Relaxed point defects in KNa2AuO2 (Pnnm)

Each is one defect in a periodic cell, named by the atoms that it adds and removes. Nearby atoms may have rearranged, and its site needn't be the most stable one. Unless it was free, the lattice is the bulk crystal's, which may come from another functional.

Na in place of one O atom (Au8K8Na17O15, charge -2, atomic moments summing to 0.4 μB), loosely relaxed in r2SCAN:
48
Lattice="-5.4724 0 7.8326 -5.4724 0 -7.8326 0 -10.0006 0" pbc="T T T"
Na -5.861 -7.131 -6.024
Na -5.351 -2.823 -5.58
K -5.66 -9.779 -4.029
O -6.789 -6.662 -3.984
O -4.028 -3.715 -3.951
Na -3.285 -7.694 -3.885
Au -5.408 -5.186 -3.918
Na -7.817 -2.3 -3.69
K -8.176 -5.216 -2.054
Na -4.726 -2.614 -2.144
O -1.629 -1.604 -2.076
Au -2.958 -0.093 -2.055
O -4.211 -8.526 -2.01
Na -6.027 -7.373 -2.005
O -6.645 -1.35 -1.989
Au -8.208 -9.979 -1.93
O -9.57 -8.453 -1.944
K -2.665 -5.103 -1.819
Na -6.401 -2.478 -0.074
K -5.624 -9.718 -0.004
K -0.338 -9.628 -0.02
Na -3.445 -7.797 0.015
Na -8.748 -7.636 -0.001
O -1.549 -6.836 -0.013
O -6.711 -6.725 0.005
Au -5.466 -5.127 0.001
Au -10.703 -4.706 0.048
O -4.281 -3.454 -0.01
Na -2.239 -2.357 0.012
Na -8.988 -2.169 0.047
K -2.676 -5.117 1.816
O -6.773 -1.44 1.895
Au -8.234 0 1.925
O -9.571 -8.487 1.952
O -4.248 -8.538 2.036
Na -6.038 -7.367 2.017
K -8.154 -5.164 2.006
Na -4.778 -2.617 2.105
O -1.63 -1.563 2.072
Au -2.967 -0.078 2.052
Na -7.777 -2.353 3.719
Na -3.263 -7.714 3.892
Au -5.448 -5.154 3.887
O -4.057 -3.696 3.917
K -5.647 -9.83 4.042
O -6.832 -6.63 3.962
Na -5.28 -2.815 5.634
Na -5.867 -7.116 5.989

Au in place of one O atom (Au9K8Na16O15, charge +1), loosely relaxed in r2SCAN:
48
Lattice="-5.4724 0 7.8326 -5.4724 0 -7.8326 0 -10.0006 0" pbc="T T T"
O -4.183 -8.693 -5.943
Na -5.908 -7.284 -5.926
Na -5.308 -2.681 -5.521
Na -3.22 -7.799 -3.996
K -5.65 -9.81 -3.903
O -6.816 -6.621 -3.935
Au -5.458 -5.133 -3.931
O -4.097 -3.658 -3.938
Na -7.822 -2.329 -3.765
Na -4.747 -2.574 -2.091
Na -5.908 -7.261 -1.966
K -8.163 -5.064 -2.014
K -2.752 -5.051 -1.99
O -1.697 -1.628 -2.033
O -6.741 -1.499 -1.961
Au -2.872 -0.004 -1.991
O -4.033 -8.37 -1.945
Au -8.281 -0.186 -1.849
K -5.533 -9.679 0
Na -8.698 -7.837 -0.002
Na -3.117 -7.604 0.001
O -6.828 -6.632 -0.002
O -1.178 -6.268 0
Au -5.51 -5.1 -0.002
Au -10.874 -4.671 -0.005
O -4.335 -3.463 -0.002
Au -9.287 -2.547 -0.013
Na -6.529 -2.473 0.003
Na -2.374 -2.357 -0.001
K -0.239 -0.003 0.002
Au -8.272 -0.171 1.85
Au -2.868 -9.999 1.991
O -4.033 -8.367 1.95
Na -5.91 -7.261 1.964
K -8.166 -5.067 2.01
K -2.754 -5.059 1.987
O -1.694 -1.623 2.03
O -6.737 -1.49 1.961
Na -4.744 -2.573 2.087
Na -7.831 -2.317 3.759
K -5.652 -9.807 3.903
O -6.814 -6.622 3.934
Au -5.457 -5.134 3.932
O -4.095 -3.66 3.932
Na -3.221 -7.799 4.003
Na -5.309 -2.677 5.509
O -4.186 -8.702 5.945
Na -5.91 -7.287 5.926

Au in place of one O atom (Au9K8Na16O15, charge -1), loosely relaxed in r2SCAN:
48
Lattice="-5.4724 0 7.8326 -5.4724 0 -7.8326 0 -10.0006 0" pbc="T T T"
Na -5.945 -7.301 -5.941
Na -5.322 -2.786 -5.584
K -5.56 -9.841 -4.013
Na -3.228 -7.753 -3.984
O -6.833 -6.56 -3.93
Au -5.462 -5.096 -3.895
O -4.066 -3.64 -3.912
Na -7.799 -2.306 -3.668
Na -4.708 -2.545 -2.068
O -4.113 -8.429 -2.014
Na -6.016 -7.347 -1.973
K -8.266 -5.115 -1.96
O -1.633 -1.584 -2.045
O -6.549 -1.3 -2.047
Au -2.86 -0.001 -2.021
Au -8.088 -9.955 -1.945
O -9.566 -8.54 -1.924
K -2.784 -5.164 -1.915
K -0.096 -9.942 -0.019
K -5.485 -9.757 -0.003
Na -8.709 -7.753 0.004
Na -3.289 -7.815 0.011
O -1.453 -6.736 -0.008
O -6.835 -6.552 -0.004
Au -5.533 -5.009 -0.007
O -4.3 -3.411 -0.005
Au -9.316 -2.601 -0.031
Na -2.251 -2.389 0.005
Na -6.683 -2.275 -0.014
Au -0.12 -4.887 0.05
O -9.574 -8.582 1.907
K -2.773 -5.136 1.921
Au -8.11 -0.004 1.939
O -4.132 -8.458 2.011
Na -6.014 -7.339 1.959
K -8.232 -5.046 1.956
O -6.582 -1.351 2.048
Au -2.883 -0.04 2.028
Na -4.712 -2.564 2.068
O -1.661 -1.624 2.069
Na -7.795 -2.291 3.722
Na -3.21 -7.756 3.949
O -6.849 -6.571 3.911
Au -5.473 -5.114 3.893
O -4.08 -3.66 3.92
K -5.558 -9.855 4.009
Na -5.343 -2.812 5.578
Na -5.959 -7.305 5.928

Au in place of one O atom (Au9K8Na16O15, charge -3), loosely relaxed in r2SCAN:
48
Lattice="-5.4724 0 7.8326 -5.4724 0 -7.8326 0 -10.0006 0" pbc="T T T"
Na -5.934 -7.252 -5.941
Na -5.306 -2.812 -5.456
K -5.579 -9.804 -4.022
Na -3.288 -7.746 -3.95
O -6.829 -6.68 -3.921
Au -5.434 -5.184 -3.852
O -3.996 -3.717 -3.828
Na -7.808 -2.26 -3.693
Au -2.874 -9.988 -2.008
O -4.164 -8.419 -1.985
K -8.24 -5.071 -2.01
Na -4.696 -2.586 -2.048
O -1.574 -1.525 -2.049
O -6.514 -1.303 -2.038
Au -8.097 -9.961 -1.928
O -9.567 -8.508 -1.913
Na -6.081 -7.369 -1.933
K -2.747 -5.205 -1.897
K -0.092 -9.92 -0.009
K -5.471 -9.8 -0.008
Na -3.325 -7.813 0.012
Na -8.766 -7.648 -0.014
O -1.479 -6.792 0.008
O -6.87 -6.493 0.008
Au -5.519 -4.984 0.01
Au -0.071 -4.903 -0.001
O -4.2 -3.452 0.002
Au -9.412 -2.617 0.003
Na -2.136 -2.424 0
Na -6.811 -2.259 -0.013
Au -8.105 -9.952 1.9
O -9.568 -8.501 1.898
Na -6.092 -7.376 1.94
K -2.745 -5.179 1.904
O -4.183 -8.441 1.991
K -8.251 -5.059 1.996
Na -4.726 -2.589 2.049
O -6.541 -1.297 2.023
Au -2.894 -0.014 2.017
O -1.603 -1.549 2.056
Na -7.798 -2.248 3.703
Au -5.459 -5.188 3.83
O -4.019 -3.724 3.829
Na -3.263 -7.757 3.947
O -6.863 -6.673 3.919
K -5.594 -9.795 4.017
Na -5.295 -2.813 5.465
Na -5.933 -7.248 5.945

Au in place of one O atom (Au9K8Na16O15, charge -2, atomic moments summing to 0.5 μB), loosely relaxed in r2SCAN:
48
Lattice="-5.4724 0 7.8326 -5.4724 0 -7.8326 0 -10.0006 0" pbc="T T T"
Na -5.936 -7.276 -5.94
Na -5.315 -2.81 -5.505
K -5.57 -9.816 -4.017
Na -3.255 -7.749 -3.953
O -6.827 -6.631 -3.922
Au -5.439 -5.156 -3.865
O -4.029 -3.688 -3.857
Na -7.807 -2.276 -3.693
Na -4.711 -2.572 -2.052
O -1.598 -1.549 -2.052
Au -2.868 -9.999 -2.014
O -4.148 -8.437 -1.994
K -8.245 -5.075 -1.989
O -6.541 -1.308 -2.044
Au -8.098 -9.961 -1.937
O -9.56 -8.523 -1.92
Na -6.061 -7.367 -1.944
K -2.753 -5.18 -1.902
K -0.095 -9.919 -0.009
K -5.471 -9.799 -0.004
Na -3.312 -7.814 0.011
Na -8.745 -7.686 -0.007
O -1.466 -6.773 0.003
O -6.857 -6.506 0.001
Au -5.523 -4.987 0
Au -0.075 -4.906 0.016
O -4.227 -3.439 -0.002
Au -9.41 -2.618 -0.01
Na -2.176 -2.411 0
Na -6.79 -2.259 -0.012
Au -8.105 -9.971 1.922
O -9.559 -8.527 1.908
Na -6.066 -7.365 1.943
K -2.751 -5.162 1.906
O -4.164 -8.455 2
K -8.242 -5.053 1.98
Na -4.723 -2.576 2.049
O -6.561 -1.321 2.033
Au -2.887 -0.023 2.026
O -1.618 -1.573 2.06
Na -7.804 -2.262 3.709
Na -3.245 -7.749 3.946
O -6.845 -6.627 3.916
Au -5.453 -5.16 3.854
O -4.045 -3.695 3.858
K -5.582 -9.813 4.012
Na -5.316 -2.811 5.503
Na -5.934 -7.265 5.939

Au in place of one K atom (Au9K7Na16O16, charge +2), loosely relaxed in r2SCAN:
48
Lattice="-5.4724 0 7.8326 -5.4724 0 -7.8326 0 -10.0006 0" pbc="T T T"
O -4.461 -8.926 -6.377
O -6.475 -1.068 -6.374
Na -6.09 -7.355 -6.023
Na -4.854 -2.646 -6.022
O -6.756 -6.559 -3.968
Au -5.468 -4.999 -3.983
O -4.184 -3.435 -3.966
Na -3.131 -7.771 -3.94
Na -7.816 -2.239 -3.934
K -5.467 -0.01 -3.898
O -4.067 -8.545 -2.022
Na -5.869 -7.252 -1.989
K -8.157 -4.977 -2.003
K -2.785 -5.024 -2.006
Na -5.075 -2.752 -1.985
O -6.881 -1.463 -2.019
Au -2.6 -9.852 -1.803
Au -8.347 -0.154 -1.801
Na -8.686 -7.666 -0.003
Na -3.358 -7.547 -0.008
O -6.762 -6.553 -0.007
O -1.503 -6.338 -0.008
Au -5.469 -5 -0.005
O -9.441 -3.664 -0.006
O -4.176 -3.446 -0.004
Na -7.585 -2.457 -0.005
Na -2.254 -2.329 0
K -5.469 -0.002 -0.005
Au -2.592 -9.845 1.794
Au -8.345 -0.152 1.801
O -4.059 -8.537 2.009
Na -5.865 -7.247 1.975
K -8.157 -4.976 1.994
K -2.786 -5.027 1.993
Na -5.077 -2.753 1.978
O -6.879 -1.457 2.006
K -5.473 -9.994 3.883
Na -3.127 -7.763 3.929
Na -7.811 -2.231 3.925
O -6.761 -6.565 3.953
Au -5.472 -5.005 3.974
O -4.185 -3.444 3.956
Na -6.094 -7.357 6.008
Na -4.852 -2.647 6.009
O -4.463 -8.922 6.357
O -6.479 -1.073 6.357
Au -5.471 -5.002 7.826
Au -5.468 -0.002 7.822

Au in place of one K atom (Au9K7Na16O16, charge +1, atomic moments summing to 0.9 μB), relaxed in r2SCAN:
48
Lattice="-5.4724 0 7.8326 -5.4724 0 -7.8326 0 -10.0006 0" pbc="T T T"
O -4.359 -8.827 -6.213
O -6.583 -1.176 -6.205
Na -6.093 -7.407 -6.01
Na -4.85 -2.594 -6.01
Na -3.187 -7.765 -4.002
O -6.784 -6.543 -3.962
Au -5.475 -4.997 -3.984
O -4.157 -3.457 -3.961
Na -7.759 -2.236 -4.002
K -5.469 -0.004 -3.894
O -4.066 -8.495 -2.014
Na -5.889 -7.247 -1.987
K -8.164 -4.956 -1.996
K -2.777 -5.043 -1.995
Na -5.054 -2.754 -1.986
O -6.88 -1.511 -2.014
Au -2.633 -9.871 -1.852
Au -8.311 -0.132 -1.854
Na -8.709 -7.698 -0.008
Na -3.309 -7.591 -0.008
O -6.784 -6.536 -0.006
O -1.479 -6.357 -0.007
Au -5.47 -5 -0.007
O -9.464 -3.643 -0.007
O -4.156 -3.463 -0.005
Na -7.634 -2.409 -0.006
Na -2.228 -2.304 -0.003
K -5.471 -0.001 -0.005
Au -2.629 -9.866 1.841
Au -8.311 -0.133 1.84
O -4.062 -8.489 2.002
Na -5.888 -7.244 1.977
K -8.165 -4.957 1.984
K -2.778 -5.048 1.985
Na -5.052 -2.756 1.977
O -6.876 -1.508 2.003
K -5.473 -9.998 3.882
Na -3.186 -7.765 3.993
O -6.787 -6.542 3.951
Au -5.469 -5.003 3.973
O -4.158 -3.46 3.951
Na -7.754 -2.237 3.991
Na -6.093 -7.408 5.997
Na -4.85 -2.594 5.996
O -4.357 -8.823 6.192
O -6.581 -1.173 6.2
Au -5.471 -5.001 7.826
Au -5.471 0.001 7.826

Au in place of one Na atom (Au9K8Na15O16, charge +1, atomic moments summing to 0.9 μB), loosely relaxed in r2SCAN:
48
Lattice="-5.4724 0 7.8326 -5.4724 0 -7.8326 0 -10.0006 0" pbc="T T T"
Na -5.873 -7.219 -5.955
Na -5.007 -2.654 -5.894
Na -3.144 -7.704 -3.975
O -6.809 -6.499 -4
K -5.469 -0.038 -3.951
Au -5.52 -4.957 -3.914
O -4.225 -3.425 -3.868
Na -7.675 -2.362 -3.885
Na -5.916 -7.353 -2.124
Au -8.246 -9.955 -2.031
Au -2.733 -9.994 -1.97
O -4.054 -8.487 -2.026
K -2.797 -5.024 -1.962
O -6.875 -1.368 -1.952
K -8.326 -5.289 -1.896
Na -5.033 -2.638 -1.915
O -1.393 -1.493 -1.929
O -6.689 -6.708 -0.154
Na -7.712 -2.357 -0.082
K -5.575 -9.819 -0.002
Na -3.201 -7.707 -0.036
O -1.389 -6.428 -0.018
Au -5.518 -5.036 0.004
Au -0.037 -4.943 -0.004
O -9.595 -3.498 -0.007
O -4.22 -3.532 0.008
Na -2.285 -2.348 -0.019
Au -8.262 -7.566 0.79
O -9.588 -8.644 1.908
O -4.083 -8.534 1.912
O -1.439 -1.534 1.949
Au -2.76 -0.041 1.923
K -2.72 -4.939 1.959
Na -4.973 -2.688 1.969
O -6.955 -1.713 1.975
Au -8.288 -0.243 1.97
Na -5.778 -7.163 2.057
K -8.147 -4.657 2.05
Na -3.145 -7.732 3.801
K -5.517 -0.085 3.842
O -6.809 -6.416 3.945
O -4.11 -3.471 3.946
Au -5.458 -4.941 3.951
Na -7.783 -2.318 4.02
O -4.132 -8.558 5.68
Na -5.918 -7.251 5.894
Na -4.989 -2.679 5.897
K -5.474 -9.942 7.761
